Relaxed structures: Fm-3m TiN(100) on I41md TaAs(001)

5 cells of TiN(100) on 4 of TaAs(001), with [031] along [010]; the film is strained by +2.7% and +2.7% in the plane and −0.9% along its normal. The learned potential PET-MAD placed the film on the substrate, for up to three pairs of terminations. DFT then relaxed up to 6 Å on each side of the interface, with the rest of the substrate held and the rest of the film rigid, and the same atoms of each slab alone.

The interface (16 As, 30 N, 16 Ta and 30 Ti atoms), relaxed in r2SCAN+rVV10:
92
Lattice="6.8749 0 0 0 6.8749 0 0 0 35.84" pbc="T T F"
As 0.003 1.709 6.75
As 3.441 1.709 6.75
As 0.003 5.146 6.75
As 3.441 5.146 6.75
Ta 1.725 3.426 7.708
Ta 5.163 3.426 7.708
Ta 1.725 6.864 7.708
Ta 5.163 6.864 7.708
As 0.004 3.435 9.713
As 3.442 3.435 9.713
As 0.004 6.873 9.713
As 3.442 6.873 9.713
Ta 1.722 1.717 10.695
Ta 5.16 1.717 10.695
Ta 1.722 5.155 10.695
Ta 5.16 5.155 10.695
As 1.721 0.001 12.636
As 1.721 3.433 12.636
As 5.161 3.442 12.639
As 5.155 6.867 12.638
Ta 3.447 1.716 13.591
Ta 6.869 1.718 13.591
Ta 0.015 5.156 13.608
Ta 3.426 5.153 13.608
As 1.72 1.719 15.533
As 5.157 1.718 15.565
As 1.72 5.155 15.598
As 5.157 5.156 15.551
Ta 0.066 0.115 16.495
Ta 3.375 3.322 16.495
Ta 6.774 3.502 16.495
Ta 3.539 6.809 16.497
N 0.297 0.873 18.561
Ti 5.154 1.718 18.574
N 3.136 2.565 18.561
N 5.991 3.726 18.55
N 4.316 6.586 18.552
Ti 2.226 0.269 18.828
Ti 1.207 3.167 18.827
Ti 3.706 4.651 18.808
Ti 6.599 5.662 18.807
N 1.716 5.156 18.86
Ti 0.285 1.021 20.739
N 5.153 1.719 20.691
Ti 3.147 2.419 20.739
Ti 5.85 3.722 20.731
Ti 4.456 6.589 20.733
N 2.399 0.362 20.818
N 1.033 3.077 20.819
N 3.798 4.477 20.817
N 6.51 5.835 20.816
Ti 1.716 5.156 20.889
Ti 2.384 0.353 22.862
N 0.331 1.027 22.864
Ti 5.154 1.718 22.869
N 3.103 2.411 22.864
Ti 1.05 3.086 22.862
N 5.844 3.771 22.863
Ti 3.782 4.491 22.864
N 1.715 5.157 22.925
Ti 6.523 5.823 22.865
N 4.463 6.541 22.863
N 2.406 0.345 24.951
Ti 0.34 1.032 24.975
N 5.156 1.72 24.951
Ti 3.09 2.407 24.975
N 1.031 3.095 24.951
Ti 5.84 3.782 24.975
N 3.781 4.469 24.951
Ti 1.715 5.157 24.975
N 6.531 5.844 24.951
Ti 4.465 6.532 24.975
Ti 2.404 0.343 27.039
Ti 5.154 1.718 27.039
Ti 1.029 3.093 27.039
Ti 3.779 4.468 27.039
Ti 6.529 5.843 27.039
N 0.343 1.031 27.059
N 3.093 2.406 27.059
N 5.843 3.781 27.059
N 1.718 5.156 27.059
N 4.468 6.531 27.059
Ti 0.344 1.029 29.014
Ti 3.094 2.404 29.014
Ti 5.843 3.78 29.014
Ti 1.719 5.154 29.014
Ti 4.468 6.529 29.014
N 2.408 0.345 29.17
N 5.158 1.72 29.17
N 1.033 3.095 29.17
N 3.783 4.47 29.17
N 6.532 5.845 29.17

The strained slab of Fm-3m TiN(100) alone (30 N and 30 Ti atoms), relaxed in r2SCAN+rVV10:
60
Lattice="6.8749 0 0 0 6.8749 0 0 0 24" pbc="T T F"
N 0.342 1.033 6.752
N 3.092 2.408 6.752
N 5.842 3.783 6.752
N 1.717 5.158 6.752
N 4.467 6.533 6.752
Ti 2.404 0.345 6.902
Ti 5.154 1.72 6.902
Ti 1.029 3.095 6.902
Ti 3.779 4.47 6.902
Ti 6.529 5.845 6.902
N 2.404 0.345 8.853
Ti 0.342 1.033 8.893
N 5.154 1.72 8.854
Ti 3.092 2.408 8.893
N 1.029 3.095 8.853
Ti 5.841 3.783 8.893
N 3.779 4.47 8.853
Ti 1.717 5.158 8.893
N 6.529 5.845 8.853
Ti 4.467 6.533 8.893
Ti 2.404 0.346 10.942
Ti 5.154 1.721 10.942
Ti 1.029 3.096 10.942
Ti 3.779 4.471 10.942
Ti 6.529 5.846 10.942
N 0.342 1.033 10.979
N 3.092 2.408 10.979
N 5.842 3.783 10.979
N 1.717 5.158 10.979
N 4.467 6.533 10.979
N 2.406 0.346 13.034
N 5.156 1.721 13.034
N 1.031 3.096 13.034
N 3.781 4.471 13.034
N 6.531 5.846 13.034
Ti 0.34 1.034 13.058
Ti 3.09 2.409 13.058
Ti 5.84 3.784 13.058
Ti 1.715 5.159 13.058
Ti 4.465 6.534 13.058
Ti 2.404 0.344 15.123
N 0.343 1.033 15.143
Ti 5.154 1.719 15.123
N 3.093 2.408 15.143
Ti 1.029 3.094 15.123
N 5.843 3.783 15.143
Ti 3.779 4.469 15.123
N 1.718 5.158 15.143
Ti 6.529 5.844 15.123
N 4.468 6.533 15.143
Ti 0.344 1.031 17.097
Ti 3.094 2.406 17.097
Ti 5.844 3.781 17.097
Ti 1.719 5.156 17.097
Ti 4.469 6.531 17.097
N 2.408 0.347 17.254
N 5.158 1.722 17.254
N 1.033 3.097 17.254
N 3.783 4.471 17.254
N 6.533 5.846 17.254
